Relaxed structures from a DFT study of the asymmetric 26.5° grain boundary (7 -12 4)/(-13 -6 2) (Σ19) in L12 Al3Sc

They can include metastable forms and reference structures, such as a clean host or a free molecule. Learned potentials proposed many of the starting structures, and made any amorphous part.

A form of the boundary (309 Al and 103 Sc atoms), relaxed in r2SCAN:
412
Lattice="12.923 0 0.0034 1.2923 18.6826 0.0148 -0.4792 1.5084 30.0898" pbc="T T T"
Al 5.817 4.521 0.24
Al 3.883 16.267 0.159
Al 10.34 16.266 0.15
Sc 12.268 4.514 0.258
Al 2.604 11.447 0.46
Al 9.038 11.441 0.464
Sc 5.814 18.37 0.572
Al 12.276 18.369 0.566
Al 1.294 6.609 0.686
Al 7.746 6.615 0.669
Al 4.537 13.535 0.891
Sc 10.987 13.538 0.874
Al 6.453 1.796 0.971
Al 12.925 1.79 0.98
Sc 3.254 8.716 1.139
Al 9.681 8.714 1.116
Al 6.462 15.632 1.302
Al 12.926 15.641 1.289
Al 1.939 3.892 1.403
Sc 8.388 3.887 1.396
Al 11.633 10.809 1.545
Al 5.182 10.821 1.616
Sc 1.945 17.742 1.699
Al 8.395 17.746 1.709
Al 3.884 5.986 1.808
Al 10.323 5.989 1.806
Al 13.6 12.935 1.989
Al 2.581 1.165 2.132
Al 9.03 1.162 2.107
Sc 7.108 12.916 2.076
Sc 12.286 8.075 2.215
Al 5.825 8.109 2.273
Al 2.597 15.014 2.426
Al 9.047 15.015 2.43
Sc 4.518 3.27 2.534
Al 10.981 3.266 2.519
Al 1.338 10.182 2.692
Al 7.738 10.199 2.742
Al 4.524 17.126 2.84
Sc 10.973 17.124 2.836
Al 6.445 5.374 2.928
Al 12.917 5.357 2.94
Al 5.156 0.543 3.238
Al 11.635 0.549 3.237
Sc 3.237 12.305 3.189
Al 9.711 12.295 3.185
Al 1.955 7.432 3.358
Sc 8.385 7.476 3.408
Al 5.171 14.374 3.618
Al 11.62 14.388 3.567
Sc 0.648 2.658 3.678
Al 7.088 2.668 3.673
Al 10.352 9.579 3.759
Al 3.907 9.58 3.917
Sc 7.1 16.486 3.983
Al 13.563 16.49 3.965
Al 2.591 4.735 4.119
Al 9.025 4.735 4.064
Sc 12.369 11.7 4.171
Al 5.778 11.672 4.434
Al 2.589 18.61 4.409
Al 9.035 18.595 4.436
Sc 4.522 6.832 4.479
Al 10.966 6.855 4.471
Al 1.315 13.786 4.73
Al 3.204 2.036 4.836
Sc 9.634 2.016 4.769
Al 12.998 8.914 4.837
Al 7.768 13.755 4.812
Al 6.439 8.951 5.04
Al 9.667 15.843 5.106
Sc 3.225 15.872 5.077
Al 11.606 4.103 5.198
Al 5.127 4.171 5.309
Sc 8.411 11.042 5.474
Al 2.024 11.073 5.512
Al 5.146 17.991 5.537
Al 11.638 18 5.466
Sc 0.588 6.19 5.617
Al 7.066 6.182 5.625
Sc 5.781 1.471 5.838
Al 12.288 1.434 5.907
Al 2.647 8.189 6.057
Al 9.01 8.359 6.121
Al 10.406 13.043 6.068
Al 11.21 10.399 6.201
Al 3.789 13.17 6.184
Sc 12.205 15.251 6.213
Al 5.775 15.258 6.251
Al 1.324 3.506 6.441
Al 7.632 3.544 6.592
Al 1.322 17.263 6.623
Al 7.715 17.447 6.643
Sc 9.636 5.631 6.675
Al 3.233 5.578 6.888
Sc 4.497 10.309 6.884
Al 13.007 12.53 6.95
Al 11.53 7.725 7.081
Al 6.377 12.606 7.139
Sc 1.93 0.773 7.213
Al 5.227 7.414 7.236
Al 10.245 2.911 7.298
Al 3.922 3.01 7.531
Sc 0.776 9.501 7.517
Sc 8.416 14.712 7.47
Al 1.87 14.687 7.592
Al 10.265 16.966 7.601
Al 7.208 9.866 7.774
Al 3.833 16.659 7.767
Al 12.055 4.812 7.97
Sc 12.457 18.784 8.05
Al 6.033 18.977 8.081
Sc 7.814 0.983 8.271
Al 7.173 5.931 8.295
Al 0.834 6.805 8.337
Sc 10.003 9.821 8.429
Al 12.86 2.358 8.631
Al 3.119 7.927 8.879
Al 5.951 15.767 8.853
Al 12.406 16.052 8.884
Al 9.58 7.14 9.125
Al 12.455 11.167 9.095
Sc 2.327 12.226 9.058
Al 8.497 12.174 9.081
Al 6.201 3.269 9.206
Sc 1.908 4.399 9.27
Al 1.791 17.452 9.362
Al 8.213 17.05 9.459
Al 10.155 2.073 9.603
Al 5.663 8.634 9.587
Sc 11.184 13.536 9.64
Al 12.06 8.498 9.745
Al 5.091 13.169 9.706
Al 4.335 18.377 9.936
Sc 8.881 4.524 9.995
Al 10.726 18.203 10.115
Sc 4.929 5.804 10.213
Al 8.086 9.599 10.329
Al 1.644 9.749 10.266
Al 1.054 14.495 10.357
Al 5.61 0.757 10.523
Al 11.565 5.694 10.576
Sc 7.591 14.456 10.572
Al 12.09 0.785 10.707
Al 4.301 10.737 10.677
Sc 3.686 15.627 10.777
Al 1.651 1.974 10.902
Al 10.626 10.851 10.935
Al 8.024 1.948 11.097
Al 7.518 6.896 11.115
Al 10.106 15.692 11.061
Sc 1.122 7.049 11.15
Al 4.188 3.1 11.306
Al 6.839 11.853 11.392
Al 13.307 12.032 11.429
Al 6.231 16.837 11.513
Sc 12.735 16.827 11.561
Al 3.675 8.133 11.665
Al 10.855 3.237 11.755
Sc 10.105 8.106 11.767
Al 3.028 13.049 11.858
Al 6.81 4.285 12.049
Al 9.47 13.07 12.031
Al 0.477 4.272 12.054
Al 2.399 18.007 12.07
Sc 8.798 17.991 12.156
Sc 6.212 9.234 12.376
Al 12.684 9.311 12.363
Al 3.009 5.393 12.489
Al 5.575 14.198 12.528
Al 12.031 14.225 12.542
Sc 4.943 19.168 12.63
Al 9.445 5.449 12.73
Al 11.393 19.193 12.681
Sc 2.356 10.442 12.918
Al 8.784 10.421 13.003
Al 1.728 15.34 13.039
Al 6.198 1.65 13.192
Al 5.554 6.581 13.177
Al 8.177 15.383 13.19
Sc 12.706 1.651 13.282
Al 12.067 6.598 13.285
Al 4.935 11.587 13.476
Sc 11.377 11.602 13.583
Al 4.3 16.516 13.603
Al 2.35 2.832 13.658
Al 10.755 16.543 13.729
Sc 8.78 2.827 13.77
Al 1.721 7.772 13.838
Al 8.164 7.765 13.868
Al 1.055 12.77 14.086
Sc 7.521 12.76 14.141
Sc 4.911 3.974 14.209
Al 6.876 17.681 14.232
Al 13.335 17.677 14.21
Al 11.395 3.996 14.358
Al 4.291 8.944 14.422
Al 10.749 8.937 14.48
Sc 3.644 13.896 14.644
Al 10.102 13.923 14.729
Al 3.027 18.867 14.746
Sc 1.069 5.143 14.83
Al 7.507 5.147 14.818
Al 9.46 18.859 14.808
Al 0.41 10.107 15.044
Al 6.872 10.107 15.044
Al 10.717 1.348 15.343
Al 4.284 1.355 15.28
Al 6.237 15.067 15.271
Sc 12.675 15.072 15.259
Al 3.642 6.292 15.36
Sc 10.1 6.319 15.445
Al 2.995 11.277 15.609
Al 9.453 11.27 15.666
Al 2.349 16.219 15.731
Al 0.409 2.537 15.879
Al 6.868 2.533 15.857
Sc 6.223 7.454 15.948
Sc 8.833 16.24 15.88
Al 12.689 7.444 16.003
Al 5.58 12.45 16.221
Al 12.023 12.442 16.25
Sc 4.964 17.388 16.319
Al 2.989 3.671 16.36
Al 11.394 17.382 16.431
Al 9.443 3.698 16.486
Sc 2.367 8.613 16.505
Al 8.809 8.628 16.613
Al 1.677 13.616 16.804
Sc 1.038 18.563 16.807
Al 5.567 4.831 16.899
Al 8.19 13.633 16.912
Al 7.546 18.564 16.897
Al 12.016 4.874 17.05
Al 4.96 9.793 17.086
Sc 11.388 9.772 17.17
Al 2.351 1.022 17.408
Al 4.299 14.765 17.358
Sc 8.801 1.046 17.458
Al 1.713 5.989 17.547
Al 8.169 6.016 17.561
Al 10.735 14.821 17.599
Al 1.06 10.903 17.725
Sc 7.532 10.98 17.713
Sc 4.946 2.223 17.932
Al 11.345 2.207 18.019
Al 6.934 15.929 18.04
Al 13.267 15.943 18.035
Al 4.274 7.145 18.058
Al 10.716 7.165 18.231
Sc 3.639 12.109 18.322
Al 2.889 16.978 18.333
Al 10.069 12.081 18.424
Sc 1.009 3.387 18.528
Al 7.513 3.378 18.576
Al 0.437 8.183 18.659
Al 6.905 8.361 18.697
Al 9.556 17.114 18.783
Sc 12.622 13.165 18.939
Al 3.638 4.522 19.027
Al 6.226 13.319 18.973
Al 5.72 18.266 18.991
Al 3.118 9.364 19.153
Al 12.093 18.241 19.187
Sc 10.058 4.587 19.312
Al 9.443 9.478 19.412
Al 1.654 19.43 19.381
Sc 6.153 5.758 19.516
Al 2.179 14.52 19.513
Al 8.134 19.457 19.566
Al 12.69 5.72 19.732
Al 12.1 10.465 19.823
Al 5.658 10.616 19.76
Sc 8.815 14.411 19.876
Al 3.018 2.011 19.974
Sc 4.863 15.69 20.094
Al 9.409 1.838 20.153
Al 1.684 11.716 20.344
Sc 2.56 6.678 20.449
Al 8.653 7.046 20.383
Al 8.081 11.581 20.502
Al 3.589 18.142 20.486
Al 5.531 3.164 20.63
Al 11.953 2.762 20.727
Sc 11.836 15.815 20.819
Al 7.543 16.945 20.883
Al 5.247 8.04 21.007
Sc 11.417 7.988 21.03
Al 1.289 9.048 20.993
Al 4.164 13.074 20.963
Al 1.338 4.163 21.204
Al 7.793 4.447 21.236
Al 10.625 12.287 21.21
Al 0.884 17.857 21.458
Sc 3.741 10.394 21.66
Al 12.91 13.409 21.752
Al 6.571 14.283 21.794
Sc 5.93 19.232 21.817
Al 7.711 1.238 22.008
Sc 1.287 1.43 22.038
Al 1.689 15.402 22.119
Al 9.911 3.555 22.322
Al 6.536 10.348 22.315
Al 3.479 3.248 22.488
Al 11.874 5.528 22.496
Sc 5.328 5.503 22.619
Sc 12.968 10.713 22.572
Al 9.822 17.204 22.557
Al 3.499 17.303 22.791
Al 7.367 7.608 22.95
Al 8.517 12.8 22.853
Sc 11.814 19.441 22.876
Al 2.214 12.49 23.007
Al 0.737 7.684 23.139
Sc 9.247 9.905 23.205
Al 10.511 14.636 23.201
Al 6.029 2.768 23.446
Sc 4.108 14.583 23.413
Al 12.422 2.952 23.466
Al 6.112 16.67 23.497
Al 12.42 16.709 23.647
Al 7.969 4.957 23.838
Sc 1.539 4.964 23.876
Al 9.955 7.044 23.905
Al 2.534 9.816 23.888
Al 3.338 7.172 24.02
Al 4.734 11.855 23.968
Al 11.097 12.025 24.031
Al 1.456 18.78 24.182
Sc 7.963 18.743 24.25
Al 6.678 14.033 24.464
Sc 13.156 14.025 24.472
Al 2.106 2.214 24.623
Al 8.598 2.223 24.552
Al 11.72 9.141 24.576
Sc 5.333 9.172 24.615
Al 8.617 16.044 24.78
Al 2.138 16.112 24.891
Sc 10.518 4.343 25.012
Al 4.077 4.371 24.983
Al 7.305 11.264 25.049
Al 5.976 6.46 25.277
Al 0.746 11.3 25.251
Sc 4.11 18.199 25.32
Al 10.54 18.178 25.253
Al 12.429 6.428 25.358
Al 2.778 13.359 25.617
Sc 9.222 13.382 25.61
Al 4.709 1.619 25.652
Al 11.155 1.604 25.679
Al 7.966 8.542 25.655
Sc 1.375 8.515 25.918
Al 4.719 15.479 26.025
Al 11.153 15.48 25.969
Al 0.181 3.725 26.124
Sc 6.644 3.728 26.105
Al 9.837 10.635 26.171
Al 3.392 10.635 26.329
Al 6.656 17.547 26.416
Sc 13.096 17.557 26.411
Al 2.124 5.826 26.522
Al 8.573 5.84 26.471
Sc 5.359 12.739 26.68
Al 11.789 12.782 26.731
Al 4.033 7.919 26.904
Sc 10.507 7.909 26.899
Al 2.109 19.666 26.852
Al 8.588 19.671 26.851
Al 0.827 14.858 27.149
Al 9.22 3.088 27.249
Al 7.299 14.841 27.16
Sc 2.771 3.091 27.253
Al 6.006 10.015 27.346
Al 12.406 10.033 27.397
Al 2.763 16.949 27.57
Sc 9.226 16.944 27.555
Al 4.697 5.2 27.659
Al 11.147 5.2 27.662
Al 7.918 12.106 27.816
Sc 1.458 12.14 27.874
Sc 6.636 7.299 28.013
Al 11.163 19.049 27.957
Al 4.714 19.052 27.982
Al 0.144 7.279 28.099
Al 3.421 14.225 28.283
Al 9.86 14.229 28.28
Al 5.349 2.468 28.379
Sc 11.799 2.473 28.39
Al 2.111 9.406 28.544
Al 8.562 9.394 28.473
Sc 5.356 16.328 28.693
Al 11.805 16.322 28.686
Al 0.818 4.573 28.8
Al 7.282 4.582 28.787
Al 4.063 11.5 28.972
Sc 10.49 11.499 28.95
Al 0.819 18.424 29.108
Al 7.291 18.419 29.118
Sc 2.757 6.676 29.214
Al 9.207 6.679 29.198
Al 5.998 13.599 29.42
Al 12.45 13.605 29.403
Al 1.468 1.846 29.523
Sc 7.93 1.845 29.517
Al 4.706 8.773 29.625
Al 11.14 8.767 29.628
Sc 1.476 15.7 29.83
Al 7.927 15.693 29.849
Al 3.404 3.948 29.938
Al 9.861 3.948 29.93
Al 0.167 10.85 30.09
Sc 6.628 10.85 30.09

A form of the boundary (309 Al and 103 Sc atoms), relaxed in r2SCAN:
412
Lattice="12.923 0 -0.0025 1.2923 18.6826 0.0128 -0.4625 1.532 30.0923" pbc="T T T"
Al 10.338 16.268 0.149
Al 5.82 4.519 0.24
Al 3.882 16.267 0.158
Sc 12.266 4.514 0.258
Al 2.603 11.447 0.462
Al 9.04 11.44 0.475
Sc 5.811 18.37 0.572
Al 12.277 18.366 0.568
Al 1.295 6.609 0.684
Al 7.745 6.614 0.666
Al 4.538 13.535 0.893
Sc 10.985 13.54 0.868
Al 6.454 1.795 0.971
Al 12.923 1.789 0.98
Sc 3.255 8.716 1.138
Al 9.681 8.715 1.114
Al 6.46 15.633 1.301
Al 12.924 15.637 1.296
Al 1.939 3.892 1.402
Sc 8.391 3.886 1.397
Al 11.635 10.812 1.549
Al 5.185 10.822 1.617
Sc 1.943 17.74 1.7
Al 8.392 17.747 1.707
Al 3.886 5.985 1.806
Al 10.324 5.99 1.807
Al 13.597 12.932 1.993
Al 2.58 1.164 2.132
Al 9.029 1.16 2.109
Sc 7.11 12.918 2.082
Sc 12.288 8.076 2.215
Al 5.829 8.109 2.272
Al 2.594 15.014 2.427
Al 9.042 15.021 2.422
Sc 4.517 3.269 2.534
Al 10.98 3.265 2.52
Al 1.338 10.185 2.693
Al 7.739 10.201 2.743
Al 4.521 17.126 2.841
Sc 10.969 17.125 2.835
Al 6.447 5.372 2.927
Al 12.916 5.356 2.941
Al 5.154 0.543 3.237
Al 11.632 0.545 3.24
Sc 3.239 12.305 3.19
Al 9.712 12.3 3.182
Al 1.96 7.429 3.355
Sc 8.388 7.477 3.408
Al 5.174 14.371 3.627
Al 11.618 14.393 3.553
Sc 0.646 2.654 3.677
Al 7.088 2.67 3.673
Al 10.349 9.592 3.75
Al 3.916 9.577 3.912
Sc 7.094 16.489 3.981
Al 13.552 16.48 3.973
Al 2.591 4.734 4.119
Al 9.028 4.736 4.065
Sc 12.359 11.707 4.194
Al 5.784 11.674 4.437
Al 2.582 18.604 4.412
Al 9.033 18.591 4.442
Sc 4.528 6.831 4.475
Al 10.968 6.857 4.474
Al 1.302 13.79 4.72
Al 3.2 2.036 4.834
Sc 9.634 2.014 4.771
Al 13.027 8.908 4.831
Al 7.783 13.761 4.822
Al 6.446 8.949 5.044
Sc 3.222 15.869 5.078
Al 9.654 15.851 5.103
Al 11.607 4.102 5.197
Al 5.126 4.173 5.309
Al 2.038 11.044 5.489
Sc 8.428 11.042 5.478
Al 5.141 17.992 5.537
Al 11.642 17.986 5.468
Sc 0.591 6.188 5.618
Al 7.068 6.181 5.624
Sc 5.777 1.477 5.836
Al 12.285 1.43 5.905
Al 2.66 8.186 6.056
Al 9.013 8.354 6.125
Al 11.231 10.317 6.182
Al 3.787 13.167 6.183
Sc 12.156 15.186 6.235
Al 5.771 15.26 6.252
Al 1.324 3.504 6.441
Al 7.631 3.546 6.591
Al 1.305 17.245 6.628
Al 7.706 17.463 6.639
Sc 9.638 5.628 6.677
Al 10.426 12.773 6.76
Al 3.237 5.579 6.887
Sc 4.51 10.315 6.884
Al 13.115 12.506 6.952
Al 11.534 7.713 7.093
Al 6.396 12.62 7.142
Sc 1.925 0.77 7.21
Al 5.232 7.417 7.235
Al 10.246 2.912 7.297
Al 3.922 3.011 7.529
Sc 0.798 9.492 7.526
Sc 8.402 14.751 7.476
Al 1.867 14.686 7.594
Al 10.261 16.977 7.596
Al 7.218 9.874 7.771
Al 3.826 16.66 7.766
Al 12.06 4.809 7.971
Sc 12.453 18.789 8.052
Al 6.028 18.987 8.081
Sc 7.809 0.99 8.271
Al 7.176 5.935 8.294
Al 0.841 6.801 8.34
Sc 10.015 9.841 8.418
Al 12.863 2.357 8.632
Al 3.125 7.927 8.881
Al 5.944 15.779 8.857
Al 12.403 16.058 8.885
Al 8.539 12.206 9.038
Al 9.578 7.157 9.121
Al 12.448 11.182 9.071
Sc 2.328 12.23 9.072
Al 6.2 3.279 9.209
Sc 1.913 4.4 9.27
Al 1.787 17.459 9.364
Al 8.21 17.061 9.463
Al 10.153 2.081 9.604
Al 5.666 8.649 9.584
Al 12.064 8.51 9.746
Al 5.089 13.179 9.71
Sc 11.204 13.545 9.684
Al 4.334 18.382 9.935
Sc 8.883 4.536 9.998
Al 10.723 18.214 10.117
Sc 4.934 5.815 10.217
Al 8.098 9.613 10.322
Al 1.652 9.753 10.27
Al 1.06 14.509 10.364
Al 5.609 0.765 10.523
Al 11.568 5.707 10.573
Sc 7.588 14.465 10.57
Al 12.088 0.793 10.709
Al 4.306 10.747 10.683
Sc 3.686 15.637 10.782
Al 1.651 1.982 10.905
Al 10.638 10.851 10.94
Al 8.022 1.958 11.097
Al 7.521 6.91 11.115
Al 10.101 15.704 11.069
Sc 1.125 7.057 11.151
Al 4.187 3.11 11.307
Al 6.839 11.865 11.387
Al 13.308 12.036 11.426
Al 6.23 16.846 11.517
Sc 12.733 16.838 11.564
Al 3.679 8.145 11.666
Al 10.857 3.248 11.755
Sc 10.108 8.114 11.77
Al 3.032 13.06 11.862
Al 6.812 4.296 12.05
Al 9.468 13.077 12.033
Al 0.479 4.283 12.055
Al 2.398 18.016 12.073
Sc 8.797 18.003 12.161
Sc 6.219 9.246 12.374
Al 12.687 9.318 12.368
Al 3.012 5.404 12.492
Al 5.576 14.209 12.531
Al 12.032 14.236 12.547
Sc 4.942 19.178 12.632
Al 9.447 5.46 12.731
Al 11.393 19.204 12.681
Sc 2.357 10.454 12.92
Al 8.788 10.432 13.001
Al 1.73 15.352 13.042
Al 6.198 1.661 13.192
Al 5.559 6.593 13.179
Al 8.176 15.393 13.191
Sc 12.707 1.662 13.283
Al 12.07 6.608 13.286
Al 4.938 11.598 13.473
Sc 11.379 11.612 13.584
Al 4.301 16.526 13.605
Al 2.352 2.843 13.66
Al 10.754 16.555 13.732
Sc 8.782 2.838 13.77
Al 1.724 7.783 13.84
Al 8.166 7.776 13.87
Al 1.057 12.78 14.087
Sc 7.521 12.77 14.14
Sc 4.914 3.985 14.208
Al 6.876 17.691 14.234
Al 13.336 17.688 14.212
Al 11.398 4.006 14.357
Al 4.293 8.956 14.422
Al 10.751 8.947 14.483
Sc 3.645 13.907 14.648
Al 10.102 13.933 14.731
Al 3.028 18.877 14.748
Sc 1.071 5.154 14.832
Al 7.509 5.158 14.819
Al 9.462 18.87 14.81
Al 6.873 10.118 15.046
Al 13.335 10.118 15.043
Al 4.285 1.366 15.281
Al 10.719 1.359 15.343
Al 6.238 15.077 15.272
Sc 12.676 15.082 15.259
Al 3.645 6.303 15.36
Sc 10.102 6.329 15.444
Al 2.996 11.289 15.608
Al 9.453 11.28 15.669
Al 2.349 16.23 15.734
Al 0.411 2.548 15.879
Al 6.871 2.545 15.858
Sc 8.833 16.251 15.883
Sc 6.226 7.466 15.951
Al 12.69 7.456 16.004
Al 5.58 12.46 16.221
Al 12.023 12.453 16.251
Sc 4.965 17.398 16.321
Al 2.993 3.68 16.359
Al 11.395 17.393 16.432
Al 9.446 3.709 16.486
Sc 2.368 8.624 16.507
Al 8.809 8.638 16.618
Al 1.677 13.628 16.805
Sc 1.04 18.574 16.808
Al 5.57 4.843 16.9
Al 8.188 13.642 16.912
Al 7.549 18.574 16.9
Al 12.017 4.884 17.049
Al 4.959 9.804 17.09
Sc 11.39 9.782 17.171
Al 2.354 1.032 17.41
Al 4.3 14.776 17.36
Sc 8.805 1.057 17.459
Al 1.714 6 17.544
Al 8.171 6.026 17.56
Al 10.735 14.831 17.599
Al 1.06 10.918 17.723
Sc 7.528 10.989 17.718
Sc 4.95 2.233 17.93
Al 11.349 2.22 18.018
Al 6.935 15.94 18.041
Al 13.268 15.953 18.036
Al 4.279 7.158 18.059
Al 10.715 7.176 18.229
Sc 3.639 12.122 18.321
Al 2.889 16.988 18.337
Al 10.068 12.091 18.425
Sc 1.013 3.398 18.527
Al 7.517 3.39 18.574
Al 0.438 8.2 18.665
Al 6.908 8.371 18.704
Al 9.56 17.125 18.784
Sc 12.622 13.179 18.94
Al 3.646 4.531 19.022
Al 6.225 13.326 18.977
Al 5.725 18.278 18.994
Al 3.109 9.385 19.151
Al 12.096 18.253 19.187
Sc 10.061 4.599 19.309
Al 9.441 9.489 19.409
Al 1.659 19.442 19.382
Sc 6.159 5.771 19.522
Al 2.179 14.529 19.518
Al 8.138 19.47 19.568
Al 12.687 5.727 19.728
Al 12.095 10.482 19.821
Al 5.649 10.623 19.769
Sc 8.813 14.42 19.874
Al 3.024 2.022 19.974
Sc 4.864 15.7 20.093
Al 9.413 1.854 20.156
Al 1.683 11.726 20.345
Sc 2.543 6.691 20.407
Al 8.658 7.056 20.381
Al 8.081 11.586 20.507
Al 3.594 18.154 20.487
Al 5.537 3.175 20.628
Al 11.96 2.777 20.727
Sc 11.834 15.836 20.821
Al 7.547 16.956 20.882
Sc 11.419 8.006 21.019
Al 1.299 9.053 21.02
Al 4.169 13.078 20.97
Al 5.208 8.03 21.053
Al 1.344 4.177 21.206
Al 7.803 4.456 21.234
Al 10.622 12.309 21.21
Al 0.884 17.879 21.459
Sc 3.732 10.395 21.673
Al 12.906 13.435 21.751
Al 6.571 14.3 21.797
Sc 5.938 19.246 21.82
Al 7.719 1.248 22.01
Sc 1.294 1.447 22.039
Al 1.687 15.426 22.12
Al 9.921 3.575 22.326
Al 6.528 10.361 22.32
Al 3.486 3.259 22.495
Al 11.88 5.549 22.497
Sc 5.345 5.485 22.615
Sc 12.949 10.744 22.565
Al 9.825 17.224 22.562
Al 3.5 17.324 22.794
Al 7.351 7.616 22.949
Al 8.515 12.818 22.857
Sc 11.822 19.466 22.881
Al 2.213 12.523 22.998
Al 0.632 7.729 23.14
Sc 9.237 9.921 23.207
Al 10.51 14.657 23.205
Al 3.321 7.463 23.331
Sc 4.109 14.607 23.414
Al 6.041 2.773 23.452
Al 12.442 2.991 23.463
Al 6.116 16.69 23.501
Al 12.423 16.732 23.65
Al 7.976 4.975 23.839
Sc 1.591 5.049 23.856
Al 9.96 7.069 23.908
Al 2.515 9.919 23.909
Al 4.734 11.882 23.967
Al 11.087 12.049 24.035
Al 1.462 18.806 24.186
Sc 7.97 18.758 24.255
Sc 13.156 14.048 24.473
Al 6.679 14.055 24.467
Al 2.105 2.25 24.623
Al 8.606 2.243 24.555
Sc 5.319 9.193 24.613
Al 11.709 9.192 24.602
Al 8.621 16.063 24.783
Al 2.14 16.133 24.894
Al 4.093 4.385 24.988
Sc 10.525 4.366 25.013
Al 7.301 11.286 25.048
Al 5.964 6.475 25.269
Al 0.72 11.327 25.26
Sc 4.113 18.222 25.321
Al 10.547 18.199 25.257
Al 12.445 6.445 25.371
Al 4.714 1.644 25.649
Al 2.779 13.378 25.617
Sc 9.219 13.405 25.616
Al 11.165 1.632 25.68
Al 7.963 8.562 25.654
Sc 1.388 8.529 25.897
Al 4.719 15.5 26.027
Al 11.156 15.502 25.972
Sc 6.653 3.747 26.11
Al 0.195 3.756 26.118
Al 9.831 10.658 26.179
Al 3.398 10.644 26.341
Al 6.659 17.566 26.418
Sc 13.101 17.582 26.414
Al 2.129 5.843 26.538
Al 8.572 5.865 26.464
Sc 5.359 12.759 26.684
Al 11.787 12.807 26.736
Al 4.034 7.936 26.909
Sc 10.508 7.931 26.901
Al 2.115 19.691 26.851
Al 8.593 19.693 26.854
Al 0.83 14.879 27.15
Al 7.3 14.863 27.164
Sc 2.778 3.11 27.256
Al 9.226 3.11 27.25
Al 6.007 10.034 27.349
Al 12.409 10.051 27.398
Al 2.767 16.971 27.571
Sc 9.229 16.967 27.557
Al 4.705 5.214 27.669
Al 11.152 5.222 27.664
Al 7.918 12.126 27.819
Sc 1.459 12.16 27.876
Sc 6.637 7.317 28.009
Al 4.718 19.075 27.982
Al 11.167 19.072 27.959
Al 0.15 7.304 28.098
Al 3.423 14.246 28.284
Al 9.861 14.251 28.285
Al 5.355 2.489 28.384
Sc 11.804 2.496 28.391
Al 2.112 9.423 28.543
Al 8.562 9.414 28.475
Sc 5.356 16.35 28.694
Al 11.808 16.344 28.689
Al 0.823 4.599 28.795
Al 7.287 4.602 28.79
Al 4.066 11.52 28.977
Sc 10.492 11.52 28.954
Al 0.823 18.446 29.111
Al 7.293 18.441 29.12
Sc 2.762 6.696 29.223
Al 9.209 6.701 29.198
Al 6.002 13.621 29.425
Al 12.452 13.627 29.407
Al 1.47 1.869 29.523
Sc 7.936 1.866 29.52
Al 4.707 8.796 29.617
Al 11.144 8.788 29.629
Sc 1.481 15.721 29.834
Al 3.409 3.968 29.942
Al 9.865 3.969 29.933
Al 7.927 15.717 29.851
Al 0.184 10.873 30.092
Sc 6.645 10.873 30.092
